Relaxed structures: amorphous Sb41As24Te35

A learned potential made each cell by melting and quenching, and DFT then relaxed it at 0 K.

A cell of the glass, with its volume free (As24Sb40Te34), relaxed in r2SCAN+rVV10:
98
Lattice="14.6367 0 0 0 14.6367 0 0 0 14.6367" pbc="T T T"
Te 11.513 9.079 0.183
As 4.817 8.238 0.261
As 4.926 0.592 0.405
Sb 0.729 2.757 0.515
Sb 3.189 6.119 0.757
Te 4.95 3.875 1.07
Te 0.417 7.432 1.102
As 1.827 13.32 1.083
Te 11.272 1.257 1.225
Sb 13.893 10.096 1.259
Sb 5.278 11.747 1.344
Sb 12.565 13.342 1.356
As 3.425 9.78 1.515
Sb 9.261 10.22 1.457
Te 10.205 5.045 1.675
Te 7.811 14.067 1.863
As 3.083 0.497 2.154
Sb 7.849 6.357 2.483
Sb 7.898 2.22 2.773
As 5.108 8.596 2.884
Te 14.411 2.21 3.185
Te 10.707 12.024 3.206
As 3.824 6.54 3.34
Te 3.813 12.963 3.486
Sb 14.293 13.884 3.714
As 10.304 1.523 3.782
Te 9.044 8.545 3.796
Sb 11.437 3.973 4.002
As 1.763 7.715 4.002
Sb 12.199 9.638 4.328
As 0.403 5.679 4.354
Te 5.964 1.07 4.552
Sb 2.375 2.638 4.698
Te 7.35 4.921 4.885
Te 0.114 10.94 5.011
Te 7.171 11.644 5.251
Te 13.152 6.903 5.713
Sb 4.623 10.254 5.692
Sb 12.026 13.785 5.689
As 7.664 14.1 5.915
Te 1.556 0.399 6.2
As 1.394 4.58 6.344
Sb 9.836 4.679 6.322
As 2.603 8.073 6.256
As 9.195 2.09 6.485
As 3.532 5.833 6.606
Sb 10.469 10.755 6.619
Sb 4.866 2.699 6.9
Te 6.275 8.396 7.01
Sb 14.012 12.52 7.311
Sb 0.272 8.393 7.539
Te 9.55 8.18 7.561
Te 12.819 3.223 7.727
Sb 4.218 14.566 7.687
Sb 3.162 11.75 7.8
Sb 11.182 0.997 7.998
As 12.598 10.415 8.168
As 6.924 14.221 8.238
Sb 7.358 2.214 8.428
Sb 11.644 6.987 9.023
Sb 0.716 1.845 9.096
Sb 3.311 6.148 9.256
Sb 0.381 6.067 9.462
Te 9.239 11.962 9.453
Te 3.563 3.356 9.614
Te 7.126 5.853 9.81
Sb 5.728 8.744 9.791
Te 1.002 10.564 9.765
Te 5.053 11.548 9.834
Te 13.625 14.286 10.112
Te 2.975 0.052 10.195
Sb 9.865 5.038 10.254
Sb 11.799 11.353 10.512
Te 9.59 1.302 10.636
Sb 8.393 9.53 10.725
As 11.69 8.55 11.193
Sb 14.44 8.437 11.516
As 0.539 2.751 11.727
As 5.75 2.789 11.918
As 12.809 3.296 11.98
Sb 11.896 0.737 12.097
Sb 2.743 10.991 12.059
Sb 1.683 5.094 12.193
Te 3.233 8.291 12.346
Te 6.462 13.738 12.264
Sb 6.1 5.383 12.484
Sb 10.574 6.404 12.734
Sb 7.338 11.079 12.988
Te 14.55 11.028 13.264
Te 7.967 3.5 13.375
Sb 13.954 6.123 13.491
Te 9.928 12.2 13.526
Te 8.307 7.71 13.64
As 3.953 2.492 13.7
Sb 8.637 0.1 13.857
Te 0.318 0.175 14.067
As 3.883 13.154 14.138
As 12.93 3.758 14.416

A cell of the glass, with its volume free (As24Sb42Te36), relaxed in r2SCAN+rVV10:
102
Lattice="14.9068 0 0 0 14.9068 0 0 0 14.9068" pbc="T T T"
Sb 11.453 5.819 0.198
As 2.511 8.328 0.186
Sb 14.827 7.914 0.588
Te 6.719 8.318 0.554
Sb 8.946 0.006 0.656
Sb 13.067 2.26 0.856
Sb 0.45 13.418 0.9
Te 8.783 4.82 1.24
As 6.869 1.596 1.325
As 2.954 6.095 1.4
Te 12.983 11.447 1.443
Te 10.77 8.407 1.723
Sb 4.174 10.66 1.66
Sb 5.008 14.542 1.713
As 10.78 1.447 1.978
Te 13 4.628 2.426
As 3.897 3.389 2.658
Sb 8.267 7.269 2.721
Te 6.38 12.235 2.684
Te 2.139 12.342 2.904
Te 14.49 0.27 2.983
Sb 14.538 9.965 3.33
Sb 4.129 7.454 3.355
Sb 9.959 3.533 3.527
Sb 11.732 14.291 3.495
Sb 7.415 2.066 3.891
Te 5.586 5.036 3.927
Sb 12.544 7.83 3.855
Te 1.711 3.793 3.953
Te 9.443 10.667 4.141
Te 4.287 0.653 4.271
Te 8.579 14.412 4.358
As 13.18 11.823 4.799
Sb 2.043 7.232 5.384
Te 11.896 1.419 5.556
Te 9.668 6.368 5.716
Sb 11.566 9.858 5.732
Te 6.063 9.241 5.772
Sb 4.47 13.099 5.797
As 2.353 9.853 5.904
Sb 1.716 1.831 6.033
Te 13.641 4.988 6.262
As 14.656 12.353 6.69
Sb 6.837 6.411 6.753
Sb 7.903 11.257 6.786
Sb 9.472 0.355 6.988
As 4.079 2.755 6.951
As 3.894 6.29 7.13
As 0.193 9.962 7.12
As 6.352 14.287 7.355
Sb 10.302 4.179 7.525
As 4.242 10.125 7.513
As 10.407 12.805 7.49
Te 7.502 3.426 7.633
Sb 2.565 14.028 7.876
Sb 13.352 0.939 8.024
Sb 0.456 3.55 8.026
Sb 13.017 7.06 8.111
Te 9.361 9.396 8.268
As 3.049 4.439 8.472
Sb 12.866 13.019 8.653
Sb 4.627 0.887 8.828
As 6.474 12.384 8.947
Sb 3.923 7.997 9.148
Sb 6.814 7.676 9.446
Te 0.622 7.003 9.451
Te 11.209 1.772 9.632
As 9.951 5.877 9.616
Sb 0.649 9.821 9.75
Sb 8.883 13.208 9.777
Te 12.729 10.072 10.02
Te 3.341 12.311 10.036
As 12.294 5.461 10.136
As 7.779 2.647 10.152
As 5.579 3.813 10.543
Te 1.649 1.511 10.606
Sb 9.539 10.58 10.962
As 8.808 4.602 11.366
As 6.669 5.87 11.442
Sb 0.779 13.015 11.436
Sb 12.638 7.595 11.79
Te 6.842 10.172 11.759
Sb 10.864 14.253 11.924
Sb 2.326 4.039 12.038
Sb 13.942 2.403 12.097
Sb 3.042 14.563 12.412
Te 6.893 14.44 12.661
Te 10.055 7.635 12.823
Te 4.73 2.864 12.894
Te 3.547 7.2 12.945
As 9.06 1.054 13.1
Te 13.461 14.745 13.24
Te 1.078 10.871 13.315
Te 11.424 3.233 13.487
Te 14.314 5.877 13.645
Te 10.379 12.052 13.673
Sb 13.391 9.91 13.883
Te 4.281 11.84 13.992
Sb 7.263 11.935 13.983
As 0.784 3.205 14.131
Sb 5.229 5.902 14.848
Te 2.186 0.97 14.884

A cell of the glass, with its volume free (As24Sb42Te36), relaxed in r2SCAN+rVV10:
102
Lattice="14.8632 0 0 0 14.8632 0 0 0 14.8632" pbc="T T T"
As 6.45 3.542 0.156
Sb 11.312 7.538 0.334
As 10.184 3.22 0.441
Sb 2.447 7.739 0.366
Sb 5.427 12.969 0.396
Te 8.379 14.446 0.371
Sb 13.782 11.271 0.499
As 14.075 1.006 0.58
As 11.833 14.776 0.581
Te 2.019 3.527 0.731
Te 8.531 7.133 0.777
Te 5.075 6.941 0.892
Te 2.852 11.596 0.927
Te 11.329 10.072 1.602
Sb 8.05 2.034 1.697
Sb 14.044 4.635 1.821
Te 4.729 0.977 2.528
Te 14.368 8.423 2.458
As 13.35 2.169 2.632
Sb 1.899 14.282 2.647
Sb 8.056 9.254 2.666
Te 11.642 5.92 2.794
As 1.629 6.884 2.784
Te 14.02 12.882 2.797
Sb 9.651 13.22 2.82
Sb 5.19 8.906 3.018
Sb 6.349 4.737 3.245
Sb 1.803 9.438 3.809
Sb 3.87 3.335 3.901
Te 7.272 12.105 3.889
Te 0.644 1.674 4.171
Te 9.724 0.56 4.601
As 5.184 6.748 4.598
Te 3.178 12.7 4.704
Te 8.927 7.567 4.889
Te 11.245 11.235 4.94
Sb 13.173 7.899 5.244
Sb 11.853 3.816 5.29
Sb 5.62 14.003 5.317
Te 7.425 3.567 5.616
As 12.093 14.631 5.586
Sb 2.86 5.956 5.743
Te 14.243 5.325 5.876
As 0.48 9.32 6.114
Te 5.325 9.799 6.243
As 5.003 2.752 6.361
Sb 9.468 9.84 6.574
Sb 6.603 7.316 6.792
As 12.628 1.751 6.918
Te 0.336 13.55 6.986
Te 1.695 2.635 7.307
Te 10.345 4.92 7.429
As 4.617 4.945 7.493
Sb 11.031 13.067 7.539
Sb 6.614 12.493 7.635
Sb 2.494 8.3 7.68
Te 11.727 8.658 7.901
Sb 13.468 11.523 7.858
Te 7.495 0.375 8.241
Sb 14.707 0.897 8.712
As 11.04 2.034 8.831
Sb 12.67 5.804 8.832
As 3.528 14.562 8.797
As 4.299 12.267 8.978
Sb 3.046 4.12 9.523
Te 1.23 6.374 9.452
Sb 1.582 10.454 9.676
Sb 5.359 1.368 9.771
As 7.241 4.641 9.773
Sb 8.686 6.97 9.794
Te 5.014 7.847 9.924
Te 11.953 14.624 9.904
Sb 10.666 10.668 10.112
Te 12.961 3.251 10.186
Sb 7.134 10.176 10.286
As 14.213 9.114 10.431
As 13.227 11.395 10.598
Sb 1.58 14.237 10.612
Te 8.615 2.94 11.237
Te 11.022 6.268 11.191
As 5.02 11.64 11.287
Sb 5.291 5.402 11.445
Te 8.709 12.581 11.358
Sb 3.174 9.732 11.921
Te 1.708 1.789 12.025
Sb 6.551 0.389 12.215
Sb 7.754 8.206 12.264
Sb 14.527 5.632 12.492
Sb 10.468 9.133 12.595
As 4.503 13.609 12.809
Te 14.434 8.42 12.985
As 5.2 2.528 13.225
Te 1.602 11.817 13.322
As 13.256 2.323 13.495
Sb 2.351 5.374 13.535
Te 12.419 13.075 13.538
Sb 8.51 4.551 13.606
As 10.894 1.471 13.719
Sb 9.407 11.542 13.984
As 12.806 4.612 14.305
Sb 3.214 1.194 14.43
Te 6.724 10.489 14.67

A cell of the glass, with its volume free (As24Sb40Te34), relaxed in r2SCAN+rVV10:
98
Lattice="14.5649 0 0 0 14.5649 0 0 0 14.5649" pbc="T T T"
Sb 14.052 10.333 0.004
As 1.806 2.54 0.06
As 7.686 13.595 0.091
As 14.107 3.509 0.306
As 1.771 8.913 0.255
As 5.42 10.048 0.429
Te 2.516 13.265 0.359
Te 10.152 10.052 0.817
Te 8.527 6.82 1.196
As 0.597 6.956 1.156
Sb 7.134 3.043 1.381
Te 11.049 12.546 1.567
Sb 2.664 5.369 1.742
Sb 12.517 8.512 1.702
Sb 5.909 7.748 1.766
Sb 6.828 11.787 2.026
Te 13.487 0.553 2.225
Sb 1.791 1.25 2.426
Sb 0.52 12.189 2.431
Te 2.511 10.082 2.674
Te 8.915 0.889 3.078
Sb 4.815 2.981 3.104
Te 4.837 13.505 3.143
Te 11.178 4.078 3.189
Sb 8.487 4.89 3.842
Sb 3.491 7.07 3.946
Sb 9.396 12.755 3.925
Te 13.105 10.434 4.008
Te 0.918 3.512 4.144
Sb 9.215 9.564 4.459
As 5.211 5.105 4.742
Sb 6.502 1.192 4.786
Sb 12.412 6.922 4.977
Te 6.444 9.564 4.975
Sb 13.635 1.604 5.123
Te 1.308 13.285 5.124
Sb 3.788 11.94 5.307
Te 0.938 7.002 5.448
As 11.475 3.066 5.599
Sb 0.855 9.872 5.632
Te 9.479 6.881 5.677
Te 11.595 13.168 5.755
Te 7.82 3.302 6.422
Sb 9.909 0.857 6.564
Te 3.835 1.53 6.602
Te 7.661 13.198 6.668
Sb 6.407 7.478 6.939
Sb 12.945 5.026 7.108
As 11.893 8.792 7.07
Sb 9.889 10.703 7.1
Sb 4.746 4.085 7.281
Te 14.066 1.122 7.906
Te 4.004 8.576 7.933
As 4.322 12.722 7.95
As 13.945 9.734 7.988
As 2.354 5.099 8.307
Sb 5.831 0.284 8.531
Te 10.47 5.335 8.531
As 13.468 12.169 8.724
Te 8.321 8.74 8.78
Sb 11.453 1.91 8.87
Sb 14.324 6.826 9.142
Sb 6.06 10.689 9.061
As 2.307 13.565 9.054
As 11.109 12.518 9.55
Sb 11.589 7.745 9.558
As 1.97 11.24 9.786
Sb 1.497 3.076 9.89
Te 6.551 5.336 10.099
Sb 3.678 6.436 10.277
Te 7.618 12.854 10.362
Te 13.578 4.364 10.516
As 11.726 0.047 10.743
Te 3.795 0.261 10.841
As 8.484 2.519 10.78
As 14.524 12.047 10.94
As 5.406 9.271 11.334
Sb 5.907 2.967 11.585
Te 1.552 8.272 11.655
Sb 13.35 9.743 11.778
Te 10.875 11.315 11.885
As 9.832 4.227 12.028
Sb 3.21 10.611 12.109
Sb 9.46 0.468 12.214
Te 2.751 4.356 12.161
Te 10.656 7.897 12.576
Sb 6.121 12.469 12.734
Sb 8.03 6.159 12.776
Sb 1.328 0.387 13.018
As 12.875 2.334 13.069
As 7.036 9.999 13.094
Sb 14.549 5.726 13.33
As 6.167 4.474 13.838
Te 13.164 14.417 13.998
Sb 10.378 2.558 14.061
Sb 4.386 6.464 14.206
Te 11.773 6.052 14.305
Te 5.848 0.91 14.56

A cell of the glass, with its volume free (As24Sb42Te36), relaxed in r2SCAN+rVV10:
102
Lattice="14.9054 0 0 0 14.9054 0 0 0 14.9054" pbc="T T T"
Te 3.727 1 0.315
Sb 8.915 0.04 0.559
Te 11.093 12.181 1.049
Sb 7.796 9.832 1.304
Sb 2.637 12.495 1.271
Te 14.742 2.797 1.443
Sb 11.662 0 1.557
As 14.719 9.208 1.805
Te 14.834 13.347 1.779
As 12.452 6.766 1.934
Sb 11.499 4.25 1.987
Sb 7.436 2.102 2.114
As 5.657 0.104 2.26
Sb 2.446 9.76 2.251
Te 5.06 6.759 2.426
Sb 4.746 3.997 2.602
Sb 8.883 5.545 2.553
Te 7.829 13.161 2.632
As 14.712 6.987 2.943
Te 9.577 8.304 2.956
As 12.832 10.109 3.19
Te 5.735 10.097 3.312
As 9.104 1.208 4.046
Te 1.781 0.439 4.086
Te 2.23 4.248 4.088
As 12.162 3.049 4.293
Sb 2.767 7.16 4.414
Te 11.834 14.324 4.407
Sb 13.953 12.252 4.455
Sb 4.552 0.812 4.638
Sb 9.763 12.061 4.595
Te 1.764 10.359 4.934
As 9.851 3.343 5.131
Sb 13.889 8.487 5.092
Te 6.273 3.828 5.171
Sb 6.908 6.717 5.206
Sb 7.65 9.869 5.439
Te 11.546 6.654 5.482
As 13.403 4.773 5.56
Te 4.54 13.203 5.895
As 7.827 0.626 6.113
As 4.544 6.992 6.384
Sb 3.721 4.43 6.625
Sb 1.479 1.204 6.816
Te 12.03 11.243 6.795
As 8.844 13.38 6.77
Te 1.203 6.382 6.978
As 14.612 14.093 7.111
Sb 10.057 1.699 7.214
Sb 6.787 11.81 7.483
Sb 9.78 8.333 7.666
As 12.764 4.151 7.904
Te 7.795 6.361 7.896
As 1.242 12.544 8.349
Sb 3.585 14.58 8.321
Te 5.801 1.672 8.586
Sb 14.52 10.337 8.567
Sb 2.946 7.968 8.717
Sb 13.344 6.638 8.777
Sb 11.38 12.892 9.111
As 13.376 14.864 9.116
Sb 14.781 2.851 9.179
Te 9.108 3.416 9.24
Te 8.855 10.583 9.219
As 3.371 5.505 9.699
Te 10.894 7.236 10.054
Te 4.102 12.007 10.368
Sb 7.904 14.549 10.646
As 1.367 4.563 10.717
Te 5.502 8.382 10.747
Te 1.032 8.878 10.725
Te 12.794 11.011 10.71
Sb 0.239 13.531 10.681
Sb 10.202 1.372 10.868
Te 2.17 0.764 11.042
As 5.11 2.498 11.009
As 14.323 6.02 11.189
As 6.726 4.418 11.352
Te 13.175 3.577 11.484
Sb 7.285 11.166 11.86
Sb 4.624 6.007 12.037
Sb 8.408 8.561 12.261
As 6.292 0.84 12.436
Sb 3.525 9.968 12.423
Te 9.375 12.961 12.532
Sb 4.041 13.92 12.559
Te 12.955 14.745 13.213
Sb 11.028 6.47 13.31
Te 9.893 2.516 13.42
Te 1.618 12.146 13.558
Sb 7.189 3.397 13.796
Sb 0.725 3.75 13.812
Te 10.744 9.189 13.819
Sb 14.494 8.546 14.056
Te 5.503 11.347 14.273
Sb 13.444 12.154 14.332
Sb 0.582 0.915 14.382
Te 3.691 3.713 14.442
Te 2.188 7.59 14.362
Sb 6.828 7.655 14.531
As 13.373 6.164 14.655
As 8.637 5.734 14.803
